Relaxed surfaces of Gd3Ga5O12 (Ia-3d)

Miller indices refer to the conventional cell with roughly a = 12.4 Å. A slab's termination, or an adsorbate's site, needn't be the most stable one. Unless it was free, the lattice is the bulk crystal's, which may come from another functional.

A (110) slab (20 Ga, 12 Gd and 48 O atoms), relaxed in r2SCAN with the first 32 atoms held:
80
Lattice="10.7175 0 0 -3.5725 10.1046 0 0 0 24.1308" pbc="T T F"
O 2.263 1.372 10.509
O -0.477 8.733 10.509
Gd 4.466 0.632 10.972
O 5.489 2.88 11.01
Ga 4.466 4.421 10.972
Ga 8.038 5.684 10.972
O 7.015 7.224 11.01
Gd -2.679 9.473 10.972
O 0.13 3.263 11.231
O 1.656 6.841 11.231
O 2.672 4.162 11.343
O -0.886 5.942 11.343
O 6.668 0.601 11.844
O 5.836 9.504 11.844
Ga 1.786 2.526 12.065
Ga 7.145 2.526 12.065
Ga 0 7.578 12.065
Ga 5.359 7.578 12.065
O 7.622 4.452 12.287
O 4.882 5.653 12.287
O 0.9 0.89 12.788
O 0.886 9.215 12.788
O 3.443 1.789 12.9
O -1.656 8.316 12.9
O 8.801 2.172 13.121
O 3.702 7.933 13.121
Ga 9.824 0.632 13.159
Gd -0.893 4.421 13.159
Gd 2.679 5.684 13.159
Ga 2.679 9.473 13.159
O 1.309 3.681 13.622
O 0.477 6.424 13.622
O 6.602 8.464 7.757
O 2.126 3.196 7.949
Ga -3.14 9.883 7.964
O -1.344 10.089 8.036
O -0.525 7.1 8.139
O 7.415 1.112 8.154
O -0.818 3.671 8.501
Ga 3.048 4.569 8.502
O 2.251 6.147 8.533
Ga 2.767 1.691 8.739
Ga 0.057 8.644 8.74
O 4.56 1.66 8.84
Gd 6.56 2.885 8.833
Gd 6.086 6.72 8.92
O 4.738 4.8 9.087
O 1.87 9.058 9.249
O 7.467 5.102 9.327
Gd 0.111 5.393 9.29
O 10.337 0.673 9.365
Gd 7.979 0.005 9.783
Ga -0.813 2.519 9.848
Ga 2.587 7.454 9.835
O 4.415 7.713 10.151
O 8.13 2.238 10.434
O 6.344 7.291 13.697
O 6.201 2.662 13.98
Ga 4.374 2.402 14.296
Gd 6.193 5.057 14.347
Ga -2.6 7.572 14.283
O 9.253 0.05 14.803
Gd 1.898 0.341 14.841
O 8.551 5.725 14.766
O 3.656 4.005 14.882
O 2.952 9.852 15.044
Gd 7.872 1.668 15.21
O 2.773 6.712 15.291
Gd 4.773 7.937 15.297
Ga 1.844 3.592 15.391
Ga 0.98 6.744 15.392
O 4.037 1.095 15.597
O -2.603 8.724 15.63
Ga 1.261 9.621 15.629
O 1.262 2.047 15.992
O 5.63 6.166 15.977
O 0.442 5.036 16.094
Ga -1.354 4.83 16.167
O 0.341 8.248 16.182
O 8.388 3.412 16.374

A (110) slab (20 Ga, 12 Gd and 48 O atoms), relaxed in r2SCAN with the first 42 atoms held:
80
Lattice="10.7175 0 0 -3.5725 10.1046 0 0 0 24.1308" pbc="T T F"
O 6.602 8.464 6.507
O 2.126 3.196 6.699
Ga -3.14 9.883 6.714
O -1.344 10.089 6.786
O 7.415 1.112 6.904
O -0.525 7.1 6.889
O -0.818 3.671 7.251
Ga 3.048 4.569 7.252
O 2.251 6.147 7.283
Ga 2.767 1.691 7.489
Ga 0.057 8.644 7.49
O 4.56 1.66 7.59
Gd 6.56 2.885 7.583
Gd 6.086 6.72 7.67
O 4.738 4.8 7.837
Gd 0.111 5.393 8.04
O 1.87 9.058 7.999
O 10.337 0.673 8.115
O 7.467 5.102 8.077
Gd 7.979 0.005 8.533
Ga -0.813 2.519 8.598
Ga 2.587 7.454 8.585
O 4.415 7.713 8.901
O 8.13 2.238 9.184
O 2.263 1.372 9.259
O -0.477 8.733 9.259
Gd 4.466 0.632 9.722
Ga 4.466 4.421 9.722
Ga 8.038 5.684 9.722
Gd -2.679 9.473 9.722
O 5.489 2.88 9.76
O 7.015 7.224 9.76
O 0.13 3.263 9.981
O 1.656 6.841 9.981
O 2.672 4.162 10.093
O -0.886 5.942 10.093
O 6.668 0.601 10.594
O 5.836 9.504 10.594
Ga 1.786 2.526 10.815
Ga 7.145 2.526 10.815
Ga 0 7.578 10.815
Ga 5.359 7.578 10.815
O 7.647 4.432 11.031
O 4.891 5.636 10.999
O 3.398 1.741 11.493
O 0.746 0.892 11.576
O -1.66 8.287 11.576
Gd -0.796 4.391 11.733
Gd 2.636 5.731 11.845
O 3.832 7.881 11.826
O 1.042 9.134 11.756
Ga 2.882 9.392 11.844
Ga 9.665 0.638 11.924
O 8.681 2.227 12.036
O 1.238 3.699 12.327
O 0.432 6.353 12.297
O 6.36 7.262 12.432
O 6.074 2.654 12.712
Ga 4.235 2.377 12.972
Ga -2.576 7.56 13.006
Gd 6.258 5.02 13.08
O 8.571 5.73 13.443
O 9.168 0.07 13.594
O 3.527 3.965 13.596
Ga 1.004 9.52 13.711
O 2.849 9.833 13.69
Gd 1.558 0.406 13.782
O 2.715 6.728 13.946
Gd 7.689 1.645 14.027
O 3.796 0.992 14.128
Ga 1.739 3.641 14.133
Ga 0.916 6.727 14.092
Gd 4.796 7.888 14.075
O -2.828 8.66 14.385
O 0.148 8.253 14.63
O 5.571 6.088 14.701
O 1.029 2.181 14.827
Ga -1.394 4.781 14.827
O 0.402 5.038 14.822
O 8.203 3.479 15.081

A (110) slab with OH added as an adsorbate (20 Ga, 12 Gd, 1 H and 49 O atoms, net moment 1 μB), relaxed in r2SCAN with the first 42 atoms held:
82
Lattice="10.7175 0 0 -3.5725 10.1046 0 0 0 24.1308" pbc="T T F"
O 6.602 8.464 6.507
O 2.126 3.196 6.699
Ga -3.14 9.883 6.714
O -1.344 10.089 6.786
O 7.415 1.112 6.904
O -0.525 7.1 6.889
O -0.818 3.671 7.251
Ga 3.048 4.569 7.252
O 2.251 6.147 7.283
Ga 2.767 1.691 7.489
Ga 0.057 8.644 7.49
O 4.56 1.66 7.59
Gd 6.56 2.885 7.583
Gd 6.086 6.72 7.67
O 4.738 4.8 7.837
Gd 0.111 5.393 8.04
O 1.87 9.058 7.999
O 10.337 0.673 8.115
O 7.467 5.102 8.077
Gd 7.979 0.005 8.533
Ga -0.813 2.519 8.598
Ga 2.587 7.454 8.585
O 4.415 7.713 8.901
O 8.13 2.238 9.184
O 2.263 1.372 9.259
O -0.477 8.733 9.259
Gd 4.466 0.632 9.722
Ga 4.466 4.421 9.722
Ga 8.038 5.684 9.722
Gd -2.679 9.473 9.722
O 5.489 2.88 9.76
O 7.015 7.224 9.76
O 0.13 3.263 9.981
O 1.656 6.841 9.981
O 2.672 4.162 10.093
O -0.886 5.942 10.093
O 6.668 0.601 10.594
O 5.836 9.504 10.594
Ga 1.786 2.526 10.815
Ga 7.145 2.526 10.815
Ga 0 7.578 10.815
Ga 5.359 7.578 10.815
O 7.609 4.428 11.015
O 4.946 5.65 10.969
O 0.874 0.848 11.532
O -1.626 8.397 11.507
O 3.391 1.683 11.615
O 0.91 9.198 11.573
O 3.696 7.806 11.725
Gd -0.804 4.35 11.815
Gd 2.594 5.806 11.801
Ga 2.74 9.339 11.834
Ga 9.794 0.666 11.952
O 8.795 2.222 11.997
O 1.31 3.692 12.375
O 0.397 6.454 12.383
O 6.293 7.366 12.515
O 6.266 2.636 12.567
Ga -2.555 7.481 12.736
Ga 4.497 2.371 12.884
Gd 6.294 4.964 12.979
O 8.533 5.756 13.068
Gd -0.994 10.088 13.139
O 4.023 4.097 13.333
O 3.137 9.842 13.546
O 9.501 0.311 13.745
Ga 2.259 3.864 13.993
Gd 7.771 1.714 14.092
O -2.544 8.708 14.114
O 4.273 1.143 14.244
O 2.079 5.65 14.308
Ga 0.508 6.659 14.3
O 2.03 2.086 14.484
Gd 6.069 8.349 14.52
O 0.552 8.501 14.568
O 7.771 3.774 14.682
Ga 1.768 9.809 14.761
Ga 8.375 5.472 15.008
O 6.711 6.309 15.02
O -0.67 5.881 15.447
O 6.562 0.419 15.997
H 6.207 0.762 16.822

A (110) slab with OH added as an adsorbate (20 Ga, 12 Gd, 1 H and 49 O atoms, net moment 1 μB), relaxed in r2SCAN with the first 42 atoms held:
82
Lattice="10.7175 0 0 -3.5725 10.1046 0 0 0 24.1308" pbc="T T F"
O 6.602 8.464 6.507
O 2.126 3.196 6.699
Ga -3.14 9.883 6.714
O -1.344 10.089 6.786
O 7.415 1.112 6.904
O -0.525 7.1 6.889
O -0.818 3.671 7.251
Ga 3.048 4.569 7.252
O 2.251 6.147 7.283
Ga 2.767 1.691 7.489
Ga 0.057 8.644 7.49
O 4.56 1.66 7.59
Gd 6.56 2.885 7.583
Gd 6.086 6.72 7.67
O 4.738 4.8 7.837
Gd 0.111 5.393 8.04
O 1.87 9.058 7.999
O 10.337 0.673 8.115
O 7.467 5.102 8.077
Gd 7.979 0.005 8.533
Ga -0.813 2.519 8.598
Ga 2.587 7.454 8.585
O 4.415 7.713 8.901
O 8.13 2.238 9.184
O 2.263 1.372 9.259
O -0.477 8.733 9.259
Gd 4.466 0.632 9.722
Ga 4.466 4.421 9.722
Ga 8.038 5.684 9.722
Gd -2.679 9.473 9.722
O 5.489 2.88 9.76
O 7.015 7.224 9.76
O 0.13 3.263 9.981
O 1.656 6.841 9.981
O 2.672 4.162 10.093
O -0.886 5.942 10.093
O 6.668 0.601 10.594
O 5.836 9.504 10.594
Ga 1.786 2.526 10.815
Ga 7.145 2.526 10.815
Ga 0 7.578 10.815
Ga 5.359 7.578 10.815
O 7.615 4.421 11.012
O 4.94 5.645 10.968
O 0.776 0.923 11.395
O -1.614 8.465 11.545
O 3.325 1.626 11.568
Ga 9.713 0.718 11.822
Gd -0.811 4.364 11.84
Gd 2.6 5.787 11.816
O 3.743 7.785 11.761
O 1.066 9.112 11.775
Ga 2.931 9.365 11.807
O 8.729 2.225 12.011
O 0.404 6.376 12.345
O 1.295 3.568 12.453
O 6.308 7.4 12.529
O 6.219 2.571 12.561
Ga 4.455 2.258 12.849
Ga -2.541 7.529 12.782
Gd 6.286 4.929 12.997
O 8.524 5.776 13.067
O 4.011 3.987 13.35
Gd 1.722 0.484 13.421
O 9.853 0.376 13.616
O 2.973 9.942 13.569
Ga 1.183 9.459 13.759
O 3.906 0.967 14.086
Ga 2.278 3.879 14.056
Gd 7.89 1.591 14.172
O 2.154 5.665 14.238
O -2.5 8.674 14.245
Ga 0.485 6.474 14.307
O 7.678 3.696 14.613
Gd 6.065 8.398 14.655
O 0.545 8.2 14.786
O 1.855 2.301 14.914
Ga 8.351 5.372 14.995
O 6.735 6.285 15.042
O -0.61 5.436 15.316
O 4.885 10.038 15.825
H 4.381 9.915 16.633

A (110) slab with OH added as an adsorbate (20 Ga, 12 Gd, 1 H and 49 O atoms, net moment 1 μB), relaxed in r2SCAN with the first 42 atoms held:
82
Lattice="10.7175 0 0 -3.5725 10.1046 0 0 0 24.1308" pbc="T T F"
O 6.602 8.464 6.507
O 2.126 3.196 6.699
Ga -3.14 9.883 6.714
O -1.344 10.089 6.786
O 7.415 1.112 6.904
O -0.525 7.1 6.889
O -0.818 3.671 7.251
Ga 3.048 4.569 7.252
O 2.251 6.147 7.283
Ga 2.767 1.691 7.489
Ga 0.057 8.644 7.49
O 4.56 1.66 7.59
Gd 6.56 2.885 7.583
Gd 6.086 6.72 7.67
O 4.738 4.8 7.837
Gd 0.111 5.393 8.04
O 1.87 9.058 7.999
O 10.337 0.673 8.115
O 7.467 5.102 8.077
Gd 7.979 0.005 8.533
Ga -0.813 2.519 8.598
Ga 2.587 7.454 8.585
O 4.415 7.713 8.901
O 8.13 2.238 9.184
O 2.263 1.372 9.259
O -0.477 8.733 9.259
Gd 4.466 0.632 9.722
Ga 4.466 4.421 9.722
Ga 8.038 5.684 9.722
Gd -2.679 9.473 9.722
O 5.489 2.88 9.76
O 7.015 7.224 9.76
O 0.13 3.263 9.981
O 1.656 6.841 9.981
O 2.672 4.162 10.093
O -0.886 5.942 10.093
O 6.668 0.601 10.594
O 5.836 9.504 10.594
Ga 1.786 2.526 10.815
Ga 7.145 2.526 10.815
Ga 0 7.578 10.815
Ga 5.359 7.578 10.815
O 7.602 4.433 11.021
O 4.876 5.697 10.961
O 0.776 0.915 11.502
O 3.357 1.63 11.535
O -1.65 8.337 11.489
Ga 2.923 9.422 11.833
Ga 9.721 0.696 11.871
O 8.704 2.202 11.915
Gd -0.781 4.35 11.859
Gd 2.55 5.714 11.85
O 1.105 9.136 11.859
O 3.857 7.879 11.997
O 1.383 3.703 12.325
O 0.384 6.43 12.419
O 6.371 7.41 12.527
O 6.219 2.576 12.565
Ga 4.427 2.259 12.851
Gd 6.208 4.961 13.005
Ga -2.465 7.579 12.952
O 8.453 5.755 13.215
O 3.987 3.963 13.347
Gd 1.717 0.603 13.639
O 9.526 0.267 13.665
O 3.144 9.946 13.655
Ga 1.245 9.501 13.826
Gd 7.866 1.941 14.018
Gd 5.002 8.41 13.99
O 3.984 0.969 14.111
O -0.936 3.337 14.131
Ga 2.231 3.831 14.094
O 2.191 5.632 14.224
O -2.364 8.766 14.285
Ga 0.606 6.559 14.405
H -0.054 3.004 14.501
O 5.606 6.424 14.619
O 1.433 2.425 14.833
O 7.3 3.917 14.83
Ga 8.854 4.882 14.865
O 1.137 8.184 14.947
O -0.586 5.856 15.573

A (110) slab (20 Ga, 12 Gd and 48 O atoms), relaxed in r2SCAN with the first 42 atoms held:
80
Lattice="10.7175 0 0 -3.5725 10.1046 0 0 0 24.1308" pbc="T T F"
O 6.602 8.464 6.507
O 2.126 3.196 6.699
Ga -3.14 9.883 6.714
O -1.344 10.089 6.786
O 7.415 1.112 6.904
O -0.525 7.1 6.889
O -0.818 3.671 7.251
Ga 3.048 4.569 7.252
O 2.251 6.147 7.283
Ga 2.767 1.691 7.489
Ga 0.057 8.644 7.49
O 4.56 1.66 7.59
Gd 6.56 2.885 7.583
Gd 6.086 6.72 7.67
O 4.738 4.8 7.837
Gd 0.111 5.393 8.04
O 1.87 9.058 7.999
O 10.337 0.673 8.115
O 7.467 5.102 8.077
Gd 7.979 0.005 8.533
Ga -0.813 2.519 8.598
Ga 2.587 7.454 8.585
O 4.415 7.713 8.901
O 8.13 2.238 9.184
O 2.263 1.372 9.259
O -0.477 8.733 9.259
Gd 4.466 0.632 9.722
Ga 4.466 4.421 9.722
Ga 8.038 5.684 9.722
Gd -2.679 9.473 9.722
O 5.489 2.88 9.76
O 7.015 7.224 9.76
O 0.13 3.263 9.981
O 1.656 6.841 9.981
O 2.672 4.162 10.093
O -0.886 5.942 10.093
O 6.668 0.601 10.594
O 5.836 9.504 10.594
Ga 1.786 2.526 10.815
Ga 7.145 2.526 10.815
Ga 0 7.578 10.815
Ga 5.359 7.578 10.815
O 7.607 4.423 11.016
O 4.935 5.65 10.963
O 0.768 0.909 11.529
O -1.597 8.435 11.505
O 3.315 1.638 11.581
Gd -0.788 4.382 11.823
Gd 2.572 5.745 11.849
O 1.112 9.121 11.754
Ga 2.971 9.354 11.821
Ga 9.711 0.676 11.909
O 3.807 7.783 11.864
O 8.724 2.227 12.003
O 1.324 3.708 12.346
O 0.381 6.398 12.352
O 6.172 2.587 12.527
O 6.37 7.344 12.459
Ga -2.466 7.559 12.799
Ga 4.383 2.329 12.873
Gd 6.258 4.95 12.943
O 8.523 5.789 13.094
O 3.954 4.05 13.36
Gd 1.825 0.579 13.614
O 9.454 0.297 13.705
Ga 1.188 9.454 13.714
O 3.023 9.827 13.653
Gd 7.696 1.729 13.989
O 4.051 0.987 14.098
Ga 2.144 3.857 14.102
O -2.714 8.722 14.211
O 2.064 5.667 14.283
Ga 0.41 6.495 14.327
Gd 5.891 8.241 14.403
O 7.611 3.745 14.627
O 0.325 8.264 14.67
O 1.579 2.32 14.771
Ga 8.286 5.42 15.002
O 6.622 6.272 14.994
O -0.715 5.578 15.429

A (110) slab (20 Ga, 12 Gd and 48 O atoms), relaxed in HSE06+D4 with the first 42 atoms held:
80
Lattice="10.7175 0 0 -3.5725 10.1046 0 0 0 24.1308" pbc="T T F"
O 6.602 8.464 6.507
O 2.126 3.196 6.699
Ga -3.14 9.883 6.714
O -1.344 10.089 6.786
O 7.415 1.112 6.904
O -0.525 7.1 6.889
O -0.818 3.671 7.251
Ga 3.048 4.569 7.252
O 2.251 6.147 7.283
Ga 2.767 1.691 7.489
Ga 0.057 8.644 7.49
O 4.56 1.66 7.59
Gd 6.56 2.885 7.583
Gd 6.086 6.72 7.67
O 4.738 4.8 7.837
Gd 0.111 5.393 8.04
O 1.87 9.058 7.999
O 10.337 0.673 8.115
O 7.467 5.102 8.077
Gd 7.979 0.005 8.533
Ga -0.813 2.519 8.598
Ga 2.587 7.454 8.585
O 4.415 7.713 8.901
O 8.13 2.238 9.184
O 2.263 1.372 9.259
O -0.477 8.733 9.259
Gd 4.466 0.632 9.722
Ga 4.466 4.421 9.722
Ga 8.038 5.684 9.722
Gd -2.679 9.473 9.722
O 5.489 2.88 9.76
O 7.015 7.224 9.76
O 0.13 3.263 9.981
O 1.656 6.841 9.981
O 2.672 4.162 10.093
O -0.886 5.942 10.093
O 6.668 0.601 10.594
O 5.836 9.504 10.594
Ga 1.786 2.526 10.815
Ga 7.145 2.526 10.815
Ga 0 7.578 10.815
Ga 5.359 7.578 10.815
O 7.608 4.419 11.003
O 4.94 5.649 10.953
O 0.766 0.905 11.517
O -1.594 8.439 11.488
O 3.312 1.634 11.568
O 1.115 9.122 11.735
Gd -0.785 4.381 11.802
Gd 2.572 5.745 11.825
O 3.795 7.774 11.829
Ga 2.972 9.345 11.799
Ga 9.712 0.678 11.896
O 8.731 2.227 11.988
O 1.32 3.713 12.324
O 0.383 6.394 12.332
O 6.174 2.591 12.51
O 6.364 7.349 12.45
Ga 4.39 2.332 12.843
Ga -2.471 7.557 12.764
Gd 6.263 4.952 12.912
O 8.519 5.792 13.045
O 3.959 4.048 13.318
Gd 1.854 0.574 13.57
O 3.026 9.832 13.618
O 9.433 0.284 13.68
Ga 1.203 9.456 13.689
Gd 7.698 1.726 13.956
O 4.064 0.986 14.059
Ga 2.154 3.855 14.064
O 2.083 5.664 14.241
O -2.698 8.729 14.168
Ga 0.435 6.496 14.291
Gd 5.927 8.244 14.394
O 7.623 3.742 14.579
O 0.354 8.259 14.638
O 1.597 2.312 14.718
Ga 8.302 5.409 14.948
O 6.647 6.269 14.956
O -0.7 5.566 15.362

A (110) slab with OH added as an adsorbate (20 Ga, 12 Gd, 1 H and 49 O atoms, net moment 1 μB), relaxed in HSE06+D4 with the first 42 atoms held:
82
Lattice="10.7175 0 0 -3.5725 10.1046 0 0 0 24.1308" pbc="T T F"
O 6.602 8.464 6.507
O 2.126 3.196 6.699
Ga -3.14 9.883 6.714
O -1.344 10.089 6.786
O 7.415 1.112 6.904
O -0.525 7.1 6.889
O -0.818 3.671 7.251
Ga 3.048 4.569 7.252
O 2.251 6.147 7.283
Ga 2.767 1.691 7.489
Ga 0.057 8.644 7.49
O 4.56 1.66 7.59
Gd 6.56 2.885 7.583
Gd 6.086 6.72 7.67
O 4.738 4.8 7.837
Gd 0.111 5.393 8.04
O 1.87 9.058 7.999
O 10.337 0.673 8.115
O 7.467 5.102 8.077
Gd 7.979 0.005 8.533
Ga -0.813 2.519 8.598
Ga 2.587 7.454 8.585
O 4.415 7.713 8.901
O 8.13 2.238 9.184
O 2.263 1.372 9.259
O -0.477 8.733 9.259
Gd 4.466 0.632 9.722
Ga 4.466 4.421 9.722
Ga 8.038 5.684 9.722
Gd -2.679 9.473 9.722
O 5.489 2.88 9.76
O 7.015 7.224 9.76
O 0.13 3.263 9.981
O 1.656 6.841 9.981
O 2.672 4.162 10.093
O -0.886 5.942 10.093
O 6.668 0.601 10.594
O 5.836 9.504 10.594
Ga 1.786 2.526 10.815
Ga 7.145 2.526 10.815
Ga 0 7.578 10.815
Ga 5.359 7.578 10.815
O 7.61 4.423 11.003
O 4.945 5.649 10.961
O 0.872 0.844 11.521
O -1.624 8.4 11.493
O 3.383 1.679 11.604
O 0.914 9.199 11.557
O 3.693 7.804 11.703
Gd -0.801 4.347 11.795
Gd 2.593 5.812 11.773
Ga 2.743 9.334 11.816
Ga 9.795 0.668 11.937
O 8.799 2.222 11.986
O 1.308 3.696 12.366
O 0.398 6.451 12.358
O 6.293 7.365 12.499
O 6.26 2.637 12.553
Ga -2.561 7.478 12.705
Ga 4.495 2.364 12.866
Gd 6.297 4.96 12.949
O 8.53 5.757 13.021
Gd -0.985 10.072 13.1
O 4.026 4.086 13.315
O 3.137 9.846 13.517
O 9.493 0.305 13.722
Ga 2.262 3.898 13.966
Gd 7.773 1.713 14.055
O -2.542 8.708 14.076
O 4.248 1.131 14.204
O 2.104 5.685 14.259
Ga 0.522 6.671 14.259
O 1.977 2.148 14.541
Gd 6.086 8.349 14.491
O 0.552 8.504 14.524
O 7.779 3.772 14.632
Ga 1.759 9.821 14.711
Ga 8.387 5.464 14.955
O 6.729 6.308 14.976
O -0.653 5.859 15.379
O 6.544 0.414 15.965
H 6.187 0.765 16.781
